Relaxed surfaces of ZnCl2 (P42/nmc)

Miller indices refer to the conventional cell with roughly a = 3.7 Å, c = 10.9 Å. A slab's termination, or an adsorbate's site, needn't be the most stable one. Unless it was free, the lattice is the bulk crystal's, which may come from another functional.

A (001) slab (4 Cl and 2 Zn atoms), relaxed in r2SCAN+rVV10:
6
Lattice="3.6828 0 0 0 3.6828 0 0 0 22.0105" pbc="T T F"
Cl 2.762 2.762 7.043
Zn 2.762 0.921 8.386
Cl 0.921 0.921 9.724
Cl 2.762 2.762 12.287
Zn 0.921 2.762 13.625
Cl 0.921 0.921 14.968

A (001) slab (8 Cl and 4 Zn atoms), relaxed in r2SCAN+rVV10 with the first 6 atoms held:
12
Lattice="3.6828 0 0 0 3.6828 0 0 0 32.6917" pbc="T T F"
Cl 2.762 2.762 12.311
Zn 0.921 2.762 13.676
Cl 0.921 0.921 15.041
Cl 2.762 2.762 17.651
Zn 2.762 0.921 19.016
Cl 0.921 0.921 20.381
Cl 2.762 2.762 7.043
Zn 2.762 0.921 8.386
Cl 0.921 0.921 9.724
Cl 2.762 2.762 22.968
Zn 0.921 2.762 24.306
Cl 0.921 0.921 25.649
